Relaxed structures from a DFT study of an O vacancy in amorphous In-Ga-Zn oxide (In:Ga:Zn = 2:1:1)

They can include metastable forms and reference structures, such as a clean host or a free molecule. Learned potentials proposed many of the starting structures, and made any amorphous part.

A periodic cell (Ga18In36O98Zn18, charge +2), relaxed in r2SCAN:
170
Lattice="12.996 0 0 0 12.996 0 0 0 12.996" pbc="T T T"
In 0.893 6.708 0.004
O 5.413 2.395 0.352
In 10.741 6.648 0.401
O 10.94 12.435 0.4
In 7.316 8.588 0.514
O 8.33 12.549 0.501
O 10.516 2.175 0.567
O 2.603 0.425 0.924
O 5.48 12.835 0.88
In 4.829 6.654 0.968
O 0.981 10.579 0.997
O 9.14 7.793 1.11
In 12.204 3.424 1.223
Zn 8.937 3.644 1.157
Ga 9.68 0.626 1.333
Ga 2.552 9.115 1.271
Zn 2.5 4.288 1.354
O 8.105 1.912 1.518
O 0.667 5.065 1.534
Zn 5.89 3.871 1.571
O 10.547 4.741 1.719
O 3.647 10.652 1.717
O 1.214 7.92 1.82
Zn 6.985 11.946 1.81
In 4.194 1.23 2.047
O 6.947 10.064 2.027
O 6.526 7.273 2.129
O 11.599 7.372 2.248
O 4.216 5.147 2.313
O 3.827 8.085 2.311
In 2.014 11.941 2.32
In 12.738 9.414 2.404
O 7.486 4.371 2.538
O 10.805 10.155 2.546
O 2.726 2.903 2.705
In 9.819 8.331 2.941
In 5.153 9.581 2.889
O 12.478 2.168 3.011
O 10.049 0.34 3.126
O 5.439 2.511 3.126
Ga 7.272 6.061 3.24
In 0.213 6.388 3.242
In 7.449 2.094 3.519
Ga 10.193 4.89 3.521
O 6.967 12.988 3.454
O 2.86 0.336 3.616
O 0.884 10.811 3.6
Zn 3.615 6.648 3.679
Zn 4.112 3.753 3.801
Zn 10.302 11.483 3.819
Ga 10.93 1.74 3.924
O 9.033 6.298 3.877
In 1.419 1.832 3.954
O 9.64 3.167 4.101
O 11.783 5.221 4.357
O 1.934 6.042 4.42
O 0.03 8.204 4.481
O 6.309 6.324 4.809
O 5.818 10.211 4.847
Ga 6.977 11.823 4.843
O 9.745 8.754 4.917
O 3.715 8.017 5.109
O 8.748 11.486 5.226
O 11.532 11.276 5.415
O 0.927 3.142 5.454
O 4.211 4.449 5.521
In 0.672 11.441 5.514
O 7.22 2.683 5.587
O 10.859 1.372 5.735
Zn 8.97 6.937 5.81
In 1.703 7.858 5.83
In 5.633 8.093 5.836
In 11.623 9.049 5.841
O 0.978 0.494 5.916
In 2.174 4.647 6.052
Ga 11.828 5.46 6.188
O 5.97 12.63 6.164
In 6.217 4.793 6.264
Zn 8.889 9.915 6.324
O 2.876 11.505 6.264
In 9.305 3.079 6.362
Zn 10.338 12.572 6.39
Zn 12.636 2.117 6.469
O 7.655 8.387 6.54
O 10.817 6.949 6.579
O 8.337 5.055 6.749
O 0.497 6.043 6.674
O 0.615 9.598 6.699
In 5.832 1.623 6.796
Ga 2.536 0.192 6.936
In 4.795 11.089 6.905
O 11.192 3.954 6.988
O 3.751 1.525 7.265
O 5.019 9.134 7.619
O 10.434 9.54 7.604
O 5.979 6.637 7.76
O 5.528 3.658 7.943
O 2.347 7.451 7.868
O 9.354 12.277 7.995
O 2.28 4.449 8.108
O 12.383 1.912 8.324
Zn 10.555 7.725 8.335
Ga 7.211 7.961 8.287
O 9.447 2.466 8.355
O 12.454 11.862 8.381
O 6.928 1.319 8.522
Ga 3.625 8.467 8.644
In 0.972 10.448 8.582
Zn 8.557 5.27 8.679
In 0.931 6.03 8.726
O 2.105 12.552 8.663
In 3.417 2.939 8.872
Ga 11.177 3.215 8.87
O 5.192 11.749 8.926
O 8.792 7.205 9.017
Zn 5.415 5.418 9.081
In 10.667 11.097 9.099
In 0.409 0.541 9.355
In 8.778 0.738 9.427
O 2.78 9.914 9.377
O 12.097 7.238 9.498
O 7.488 9.277 9.504
Zn 6.717 2.963 9.57
O 12.545 4.519 9.563
Zn 5.605 0.462 9.689
O 9.982 4.646 9.838
Zn 3.518 11.651 9.913
O 7.089 4.849 10.039
O 1.776 2.171 10.198
O 4.845 2.152 10.284
O 4.07 4.806 10.287
O 4.136 7.663 10.296
O 0.048 9.903 10.433
Ga 11.345 5.744 10.543
In 6.645 10.809 10.515
O 10.305 9.63 10.625
O 10.93 2.427 10.7
Ga 8.769 8.326 10.744
O 10.121 12.573 10.67
O 1.423 5.976 10.817
Ga 11.842 8.536 10.945
O 7.039 12.79 10.895
O 8.016 2.216 11.075
Ga 3.215 6.227 11.058
Ga 9.446 3.388 11.204
In 0.741 3.838 11.199
O 10.282 7.146 11.36
O 0.234 12.877 11.361
O 4.842 10.633 11.455
O 2.756 12.184 11.611
O 7.526 7.313 11.717
Ga 4.167 8.966 11.667
Ga 7.357 5.524 11.779
In 4.54 3.522 11.891
In 1.111 10.835 11.942
In 11.509 0.92 12.022
O 8.08 9.924 11.998
In 1.906 1.175 12.145
O 12.118 5.25 12.236
In 9.597 11.293 12.289
O 2.481 9.072 12.39
O 2.567 3.402 12.546
O 8.841 4.616 12.458
O 0.121 2.37 12.634
O 12.415 8.11 12.631
In 6.966 1.037 12.708
O 5.832 5.081 12.781
O 3.016 6.259 12.888
O 5.282 8.388 12.96
Zn 4.154 11.773 12.986

A periodic cell (Ga18In36O98Zn18, charge +2), relaxed in HSE06:
170
Lattice="12.996 0 0 0 12.996 0 0 0 12.996" pbc="T T T"
In 0.895 6.702 0.022
O 5.427 2.398 0.317
In 10.759 6.676 0.404
O 10.903 12.447 0.373
In 7.327 8.577 0.519
O 8.31 12.57 0.512
O 10.523 2.177 0.576
O 2.583 0.438 0.909
O 5.452 12.853 0.888
In 4.833 6.654 0.968
O 0.963 10.599 0.995
O 9.165 7.821 1.122
In 12.196 3.443 1.211
Zn 8.94 3.648 1.168
Ga 9.674 0.639 1.338
Ga 2.561 9.116 1.278
Zn 2.494 4.293 1.358
O 8.11 1.914 1.539
Zn 5.898 3.868 1.548
O 0.665 5.079 1.544
O 10.549 4.75 1.721
O 3.631 10.658 1.727
O 1.221 7.938 1.829
Zn 6.96 11.959 1.813
In 4.163 1.239 2.032
O 6.909 10.069 1.989
O 6.546 7.239 2.101
O 4.204 5.162 2.306
O 11.62 7.373 2.251
O 3.851 8.101 2.312
In 2.003 11.948 2.302
In 12.762 9.424 2.416
O 7.474 4.362 2.55
O 10.841 10.143 2.573
O 2.726 2.909 2.702
In 9.855 8.327 2.947
In 5.144 9.611 2.886
O 12.477 2.198 3.007
O 10.082 0.344 3.117
O 5.426 2.499 3.093
Ga 7.277 6.055 3.244
In 0.216 6.396 3.257
In 7.417 2.081 3.516
Ga 10.206 4.896 3.523
O 6.971 12.978 3.47
O 2.82 0.352 3.584
O 0.905 10.814 3.596
Zn 3.599 6.666 3.679
Zn 4.128 3.761 3.784
Zn 10.326 11.49 3.822
Ga 10.932 1.755 3.919
In 1.409 1.852 3.932
O 9.037 6.294 3.874
O 9.66 3.183 4.115
O 11.788 5.24 4.363
O 1.927 6.042 4.429
O 0.042 8.202 4.507
O 6.325 6.333 4.819
O 5.821 10.2 4.827
O 9.769 8.742 4.913
Ga 6.979 11.811 4.853
O 3.707 8.003 5.132
O 8.751 11.473 5.218
O 11.56 11.276 5.418
O 0.961 3.118 5.465
O 4.214 4.453 5.51
In 0.703 11.434 5.502
O 7.223 2.655 5.576
O 10.872 1.376 5.724
Zn 8.976 6.936 5.807
In 1.702 7.848 5.849
In 5.626 8.097 5.84
In 11.634 9.065 5.84
O 0.983 0.475 5.919
In 2.182 4.64 6.048
Ga 11.829 5.464 6.195
O 5.981 12.61 6.181
In 6.21 4.802 6.264
Zn 8.899 9.9 6.308
O 2.901 11.528 6.256
In 9.309 3.091 6.354
Zn 10.356 12.574 6.383
Zn 12.649 2.094 6.469
O 7.647 8.389 6.541
O 10.818 6.948 6.586
O 0.503 6.021 6.688
O 0.625 9.615 6.702
In 5.851 1.607 6.802
O 8.324 5.04 6.752
Ga 2.536 0.199 6.938
In 4.789 11.098 6.932
O 11.187 3.962 6.992
O 3.772 1.514 7.276
O 4.994 9.14 7.604
O 10.447 9.545 7.592
O 5.98 6.646 7.767
O 5.544 3.655 7.927
O 2.333 7.441 7.875
O 9.367 12.289 7.987
O 2.298 4.437 8.098
O 12.401 1.919 8.331
O 9.456 2.468 8.336
Zn 10.568 7.733 8.338
Ga 7.217 7.96 8.286
O 12.433 11.853 8.44
O 6.938 1.307 8.523
Ga 3.606 8.472 8.638
In 0.939 10.445 8.594
Zn 8.567 5.277 8.683
In 0.938 6.002 8.729
O 2.08 12.562 8.654
In 3.418 2.927 8.866
Ga 11.183 3.212 8.866
O 5.174 11.751 8.942
O 8.797 7.215 9.016
Zn 5.425 5.403 9.076
In 10.638 11.09 9.098
O 2.756 9.923 9.338
In 0.399 0.539 9.363
In 8.798 0.75 9.403
O 12.101 7.223 9.509
O 7.458 9.263 9.523
Zn 6.711 2.956 9.568
O 12.549 4.506 9.58
Zn 5.624 0.46 9.699
O 9.992 4.64 9.843
Zn 3.487 11.643 9.906
O 7.096 4.844 10.041
O 1.784 2.172 10.209
O 4.842 2.164 10.269
O 4.078 4.817 10.292
O 4.102 7.679 10.295
O 0.066 9.889 10.458
In 6.628 10.796 10.528
Ga 11.354 5.734 10.559
O 10.309 9.6 10.59
O 10.898 2.399 10.69
Ga 8.774 8.32 10.745
O 10.084 12.559 10.656
O 1.429 5.95 10.81
Ga 11.848 8.526 10.943
O 7.009 12.766 10.928
O 8.011 2.189 11.054
Ga 3.212 6.229 11.058
Ga 9.424 3.377 11.183
In 0.758 3.839 11.201
O 10.29 7.135 11.37
O 0.219 12.899 11.365
O 4.833 10.622 11.46
O 2.735 12.182 11.609
O 7.556 7.3 11.736
Ga 4.167 8.957 11.68
Ga 7.349 5.517 11.782
In 4.53 3.52 11.878
In 11.502 0.934 12.029
O 8.09 9.92 11.998
In 1.109 10.837 11.952
In 1.884 1.175 12.14
O 12.123 5.252 12.251
In 9.547 11.332 12.278
O 8.808 4.573 12.45
O 2.492 9.1 12.408
O 2.572 3.412 12.547
O 0.115 2.391 12.629
O 12.426 8.085 12.624
In 6.955 1.034 12.706
O 5.816 5.081 12.773
O 3.009 6.295 12.883
O 5.301 8.36 12.939
Zn 4.148 11.773 12.977

A periodic cell (Ga18In36O98Zn18, charge +2), relaxed in r2SCAN:
170
Lattice="12.996 0 0 0 12.996 0 0 0 12.996" pbc="T T T"
In 1.575 1.25 0.046
In 0.959 6.867 0.005
O 10.547 1.959 0.35
O 5.488 2.303 0.317
Zn 4.419 11.58 0.301
In 10.731 6.77 0.42
In 7.255 8.554 0.53
O 8.613 12.526 0.554
O 3.139 0.057 0.661
In 4.787 6.667 0.889
In 12.025 3.652 0.956
O 5.801 12.732 0.97
O 9.183 8.002 1.095
O 1.062 10.519 1.122
Zn 8.699 3.818 1.178
Zn 2.497 4.374 1.283
Ga 9.625 0.811 1.426
Ga 2.531 9.107 1.359
O 8.128 1.973 1.546
Zn 5.764 3.895 1.531
O 0.648 5.132 1.466
O 10.35 4.797 1.674
O 0.782 0.624 1.923
O 1.182 7.919 1.937
O 3.659 10.6 1.87
Zn 7.267 11.874 1.929
In 4.425 1.109 2.01
O 6.508 7.21 2.037
O 6.94 10.015 2.075
O 4.226 5.136 2.3
O 11.563 7.367 2.298
O 3.851 8.023 2.307
In 2.027 12.012 2.441
O 2.741 2.811 2.495
O 7.365 4.383 2.555
In 12.828 9.446 2.671
O 10.9 10.193 2.678
O 12.152 2.714 2.908
In 9.83 8.396 2.978
In 5.144 9.525 2.974
O 10.192 0.372 3.097
O 5.444 2.512 3.116
Ga 7.228 6.084 3.247
In 0.196 6.366 3.229
O 7.098 0.016 3.52
In 1.09 1.968 3.502
Ga 10.173 4.923 3.502
In 7.439 2.169 3.558
O 3.266 0.328 3.719
Zn 4.003 3.658 3.733
Zn 3.664 6.581 3.714
O 1.103 10.737 3.787
Ga 10.889 1.875 3.913
O 8.988 6.326 3.86
Zn 10.343 11.53 3.905
O 9.526 3.225 4.13
O 11.726 5.279 4.37
O 1.912 6.074 4.404
O 12.993 8.202 4.569
O 6.298 6.397 4.816
O 5.844 10.193 4.867
Ga 6.988 11.798 4.889
O 9.728 8.76 4.97
O 3.711 8.032 5.081
O 0.941 3.12 5.246
O 8.77 11.486 5.255
O 1.017 0.521 5.404
O 4.176 4.54 5.375
O 11.573 11.263 5.503
Ga 2.921 0.402 5.57
O 7.203 2.729 5.601
O 10.939 1.411 5.69
In 0.698 11.434 5.687
Zn 8.932 6.964 5.805
In 1.716 7.864 5.849
In 5.605 8.156 5.866
In 11.621 9.04 5.931
In 2.125 4.627 5.961
In 6.149 4.813 6.225
Ga 11.794 5.477 6.198
O 2.874 11.652 6.196
O 5.938 12.576 6.188
Zn 12.838 1.976 6.377
In 9.298 3.149 6.355
Zn 8.896 9.933 6.388
Zn 10.423 12.648 6.409
O 10.769 6.948 6.605
O 7.622 8.412 6.612
O 0.47 6.029 6.668
O 3.762 1.533 6.805
In 5.877 1.594 6.757
O 8.275 5.082 6.762
O 0.672 9.579 6.852
O 11.168 3.986 7.017
In 4.678 11.149 7.029
O 4.877 9.152 7.617
O 10.443 9.504 7.669
O 5.862 6.615 7.766
O 5.475 3.602 7.874
O 2.345 7.365 7.868
O 2.296 4.415 7.999
O 9.442 12.229 7.972
O 12.525 1.828 8.24
O 9.495 2.404 8.274
Ga 7.144 7.878 8.313
Zn 10.51 7.664 8.369
O 12.576 11.895 8.402
O 6.957 1.238 8.493
In 3.444 2.827 8.627
Zn 8.557 5.211 8.691
In 0.925 5.952 8.708
Ga 3.638 8.304 8.693
Ga 11.258 3.102 8.796
In 1.042 10.392 8.79
O 8.737 7.158 9.036
O 5.229 11.613 9.035
O 2.199 12.193 9.026
Zn 5.335 5.336 9.072
In 10.785 11.077 9.099
In 0.692 0.539 9.366
In 8.846 0.706 9.357
Zn 6.696 2.888 9.541
O 12.065 7.15 9.518
O 12.544 4.435 9.592
O 7.239 9.096 9.645
Zn 5.668 0.361 9.696
O 2.802 9.602 9.712
O 9.965 4.564 9.849
O 1.929 2.169 9.959
O 7.033 4.782 9.983
Zn 3.535 11.452 10.04
O 4.874 2.055 10.139
O 4.011 4.632 10.272
O 4.172 7.473 10.335
O 12.788 9.968 10.469
O 10.896 2.257 10.565
Ga 11.318 5.639 10.581
O 10.141 9.571 10.585
O 10.104 12.521 10.644
Ga 8.664 8.225 10.747
In 6.482 10.687 10.653
O 1.415 5.879 10.819
Ga 11.698 8.456 10.907
O 8.026 2.086 11.005
In 0.954 3.689 11.021
O 6.984 12.654 10.989
Ga 3.223 6.059 11.088
Ga 9.46 3.257 11.168
O 10.239 7.122 11.344
O 0.532 12.928 11.544
Ga 3.898 8.908 11.603
O 4.508 10.72 11.569
Ga 7.265 5.416 11.741
In 4.473 3.268 11.819
O 7.527 7.196 11.815
In 11.531 0.756 11.901
O 7.936 9.918 12.043
In 9.576 11.146 12.199
O 11.934 5.269 12.33
In 0.147 10.866 12.33
O 8.728 4.457 12.38
O 12.983 2.501 12.474
O 2.35 8.695 12.537
O 2.534 3.201 12.578
O 12.378 8.199 12.606
In 7.067 0.952 12.691
O 5.727 4.994 12.723
O 5.204 8.442 12.841
O 2.993 6.018 12.92
O 11.382 11.8 12.933

A periodic cell (Ga18In36O98Zn18, charge +2), relaxed in HSE06:
170
Lattice="12.996 0 0 0 12.996 0 0 0 12.996" pbc="T T T"
In 1.012 6.896 0.05
In 1.558 1.272 0.064
O 10.549 1.956 0.347
O 5.491 2.317 0.29
Zn 4.42 11.611 0.286
In 10.75 6.751 0.414
In 7.295 8.525 0.518
O 8.607 12.547 0.541
O 3.128 0.079 0.649
In 12.006 3.658 0.944
In 4.794 6.666 0.909
O 5.783 12.767 0.986
O 9.194 7.946 1.121
O 1.06 10.535 1.106
Zn 8.696 3.829 1.192
Zn 2.487 4.376 1.276
Ga 9.626 0.817 1.422
O 0.642 5.162 1.446
Ga 2.543 9.132 1.378
Zn 5.768 3.9 1.519
O 8.132 1.976 1.566
O 10.347 4.786 1.694
O 0.8 0.626 1.934
O 3.671 10.611 1.856
Zn 7.26 11.901 1.918
In 4.405 1.127 1.998
O 1.202 7.948 1.972
O 6.96 10.035 1.988
O 6.509 7.233 2.06
O 4.212 5.149 2.301
O 11.582 7.352 2.299
O 3.866 8.042 2.319
In 2.043 12.02 2.43
O 2.735 2.816 2.489
O 7.353 4.399 2.556
In 12.851 9.451 2.682
O 10.93 10.171 2.682
O 12.161 2.713 2.895
In 5.201 9.524 2.893
In 9.87 8.374 2.977
O 10.21 0.375 3.082
O 5.444 2.511 3.089
In 0.19 6.368 3.236
Ga 7.225 6.092 3.261
O 7.104 0.003 3.535
In 1.092 1.976 3.494
Ga 10.173 4.923 3.514
In 7.42 2.147 3.558
O 3.27 0.333 3.708
Zn 4.018 3.67 3.718
Zn 3.624 6.609 3.716
O 1.131 10.738 3.763
Ga 10.894 1.881 3.903
O 8.986 6.317 3.873
Zn 10.368 11.527 3.891
O 9.534 3.225 4.143
O 11.726 5.288 4.377
O 1.887 6.054 4.405
O 0.005 8.214 4.595
O 6.298 6.403 4.834
O 5.88 10.146 4.785
Ga 6.988 11.767 4.883
O 9.751 8.752 4.956
O 3.677 7.983 5.142
O 0.981 3.083 5.25
O 8.776 11.47 5.236
O 1.036 0.491 5.407
O 4.17 4.516 5.381
O 11.605 11.263 5.495
Ga 2.932 0.399 5.561
O 7.208 2.687 5.593
O 10.967 1.403 5.668
In 0.738 11.408 5.658
Zn 8.929 6.968 5.807
In 5.587 8.178 5.848
In 1.697 7.846 5.885
In 11.622 9.06 5.932
In 2.123 4.617 5.955
In 6.122 4.828 6.237
Ga 11.789 5.49 6.203
O 2.899 11.653 6.19
O 5.952 12.526 6.204
In 9.285 3.174 6.344
Zn 12.847 1.942 6.366
Zn 8.893 9.913 6.357
Zn 10.432 12.646 6.386
O 10.765 6.955 6.612
O 7.604 8.415 6.603
O 0.469 6.013 6.682
O 3.797 1.506 6.805
In 5.902 1.558 6.757
O 8.244 5.068 6.763
O 0.67 9.605 6.869
O 11.152 4 7.009
In 4.659 11.169 7.085
O 4.86 9.163 7.605
O 10.438 9.516 7.652
O 5.857 6.629 7.784
O 5.48 3.598 7.867
O 2.325 7.356 7.891
O 2.309 4.407 7.984
O 9.444 12.265 7.954
O 12.529 1.826 8.237
O 9.499 2.423 8.246
Ga 7.136 7.895 8.307
Zn 10.521 7.682 8.375
O 6.96 1.224 8.499
O 12.535 11.886 8.527
In 3.451 2.823 8.608
Zn 8.546 5.233 8.693
In 0.929 5.926 8.715
Ga 3.62 8.313 8.688
Ga 11.262 3.108 8.777
In 1.006 10.4 8.822
O 8.732 7.18 9.023
O 2.169 12.193 9.048
Zn 5.344 5.328 9.074
In 10.723 11.085 9.088
O 5.213 11.623 9.064
In 8.874 0.746 9.323
In 0.688 0.55 9.374
Zn 6.684 2.883 9.539
O 12.066 7.143 9.528
O 12.535 4.43 9.593
O 7.241 9.115 9.638
Zn 5.685 0.367 9.726
O 2.777 9.613 9.673
O 9.952 4.571 9.845
O 1.925 2.186 9.932
O 7.033 4.776 9.989
Zn 3.517 11.423 10.04
O 4.861 2.067 10.128
O 4.021 4.643 10.282
O 4.139 7.491 10.344
O 10.87 2.254 10.544
Ga 11.303 5.639 10.581
O 10.181 9.584 10.569
O 12.87 9.919 10.562
O 10.055 12.536 10.632
Ga 8.678 8.236 10.739
In 6.474 10.676 10.67
O 1.416 5.839 10.819
Ga 11.726 8.448 10.927
O 8.024 2.067 10.988
In 0.949 3.679 11.012
Ga 9.44 3.267 11.149
Ga 3.216 6.057 11.087
O 6.91 12.632 11.062
O 10.239 7.146 11.339
Ga 3.927 8.882 11.643
O 4.506 10.689 11.578
O 0.511 12.973 11.558
Ga 7.255 5.416 11.743
In 4.46 3.267 11.808
O 7.541 7.192 11.801
In 11.505 0.778 11.883
O 7.973 9.893 12.02
In 9.557 11.176 12.178
O 11.826 5.202 12.328
In 0.143 10.949 12.337
O 8.689 4.425 12.379
O 12.984 2.519 12.475
O 2.535 3.193 12.572
O 12.381 8.088 12.617
O 2.383 8.679 12.572
In 7.06 0.966 12.699
O 5.72 5.009 12.729
O 3.005 6.027 12.919
O 5.239 8.416 12.857
O 11.355 11.829 12.903

A periodic cell (Ga18In36O98Zn18, charge +2), relaxed in r2SCAN:
170
Lattice="12.996 0 0 0 12.996 0 0 0 12.996" pbc="T T T"
O 5.423 2.41 0.369
In 10.481 6.395 0.421
O 10.929 12.425 0.416
O 8.313 12.554 0.506
O 10.511 2.151 0.589
In 7.303 8.585 0.558
O 5.46 12.83 0.805
O 2.649 0.422 0.86
In 4.787 6.638 0.972
O 1.003 10.576 0.957
Zn 8.914 3.597 1.184
O 9.011 7.627 1.229
In 12.232 3.351 1.288
Zn 2.478 4.291 1.344
Ga 2.543 9.106 1.259
Ga 9.674 0.602 1.357
O 8.086 1.894 1.548
O 0.64 5.026 1.54
Zn 5.892 3.877 1.601
O 3.668 10.624 1.695
O 10.534 4.639 1.774
O 1.17 7.919 1.779
Zn 6.929 11.936 1.775
In 4.212 1.234 2.018
O 11.595 7.335 2.043
O 6.919 10.068 2.035
O 6.42 7.329 2.219
In 2.042 11.934 2.246
O 4.209 5.131 2.322
O 3.771 8.06 2.298
In 12.738 9.449 2.353
O 7.495 4.42 2.521
O 10.8 10.146 2.561
O 2.726 2.888 2.694
In 9.889 8.287 2.941
In 5.143 9.507 2.894
O 12.482 2.103 3.045
O 5.443 2.509 3.136
O 10.004 0.326 3.158
Ga 7.277 6.101 3.242
In 0.176 6.386 3.186
O 6.863 12.959 3.433
O 0.974 10.753 3.543
O 2.876 0.31 3.566
In 7.433 2.023 3.55
Ga 10.158 4.837 3.569
Zn 3.605 6.617 3.676
Zn 4.099 3.733 3.806
O 9.046 6.283 3.895
Zn 10.214 11.453 3.884
Ga 10.93 1.684 3.966
In 1.442 1.803 3.964
O 9.633 3.119 4.15
O 11.765 5.23 4.346
O 1.897 6.057 4.397
O 12.973 8.19 4.419
Ga 6.922 11.765 4.807
O 6.384 6.341 4.862
O 9.75 8.755 4.91
O 5.75 10.175 4.853
O 3.719 7.98 5.098
O 8.661 11.389 5.142
O 0.976 3.173 5.423
O 11.591 11.284 5.363
In 0.736 11.446 5.413
O 4.223 4.494 5.5
O 7.219 2.662 5.6
O 10.949 1.397 5.781
Zn 8.943 6.974 5.801
In 1.689 7.852 5.784
In 11.627 9.072 5.814
O 1.012 0.507 5.857
In 5.629 8.09 5.858
In 2.191 4.688 6.044
Ga 11.811 5.493 6.174
O 5.96 12.601 6.16
In 6.227 4.79 6.28
O 2.851 11.495 6.297
In 9.307 3.066 6.39
Zn 8.92 9.966 6.357
Zn 12.648 2.291 6.463
O 10.792 6.964 6.568
O 7.662 8.424 6.576
O 0.633 9.603 6.618
O 0.484 6.052 6.667
Zn 10.873 12.624 6.661
In 5.842 1.591 6.797
O 8.341 5.035 6.781
Ga 2.532 0.209 6.924
In 4.784 11.078 6.912
O 11.196 3.986 6.998
O 3.762 1.521 7.266
O 4.971 9.131 7.632
O 10.478 9.572 7.606
O 5.996 6.636 7.781
O 2.348 7.421 7.829
O 5.523 3.661 7.958
O 9.489 12.297 7.985
O 2.267 4.432 8.095
O 12.396 12.023 8.128
O 12.384 1.982 8.304
Zn 10.535 7.749 8.305
Ga 7.218 7.962 8.307
O 9.446 2.504 8.396
In 0.973 10.579 8.434
O 6.943 1.316 8.524
Ga 3.568 8.469 8.648
O 2.072 12.562 8.649
Zn 8.563 5.286 8.694
In 0.937 6.026 8.714
In 3.439 2.95 8.869
Ga 11.178 3.256 8.903
O 5.139 11.757 8.941
Zn 5.413 5.43 9.105
O 8.806 7.226 9.059
In 10.772 11.103 9.152
In 0.386 0.593 9.32
In 8.801 0.718 9.396
O 2.669 9.887 9.388
O 12.075 7.251 9.467
Zn 6.723 2.962 9.579
O 12.549 4.531 9.609
O 7.436 9.258 9.554
Zn 5.603 0.459 9.683
O 9.988 4.704 9.886
Zn 3.475 11.602 9.939
O 7.099 4.854 10.06
O 1.799 2.16 10.191
O 12.806 10.123 10.152
O 4.861 2.151 10.291
O 4.066 4.811 10.303
O 4.125 7.653 10.281
In 6.649 10.827 10.539
Ga 11.375 5.796 10.555
O 10.232 9.654 10.631
O 10.922 2.458 10.717
O 10.124 12.587 10.687
O 1.416 5.976 10.798
Ga 8.757 8.351 10.77
Ga 11.802 8.591 10.853
O 7.078 12.804 10.866
O 8.003 2.263 11.116
Ga 3.199 6.232 11.084
Ga 9.442 3.416 11.217
In 0.794 3.832 11.216
O 0.16 12.907 11.277
O 10.372 7.236 11.447
O 4.842 10.633 11.451
O 2.613 12.026 11.611
Ga 4.223 8.947 11.655
Ga 7.345 5.523 11.798
O 7.59 7.298 11.768
In 4.524 3.51 11.903
In 1.027 10.518 11.86
In 11.482 0.921 12.022
O 8.059 9.925 12.045
In 1.838 1.068 12.097
O 12.13 5.387 12.27
O 12.83 8.525 12.335
In 9.58 11.303 12.297
O 2.553 9.02 12.384
O 2.557 3.397 12.545
O 8.9 4.682 12.508
O 0.114 2.373 12.636
In 6.962 1.043 12.7
O 5.83 5.082 12.791
O 2.963 6.238 12.908
O 5.315 8.331 12.936
In 0.794 6.764 12.97
Zn 4.083 11.758 12.966
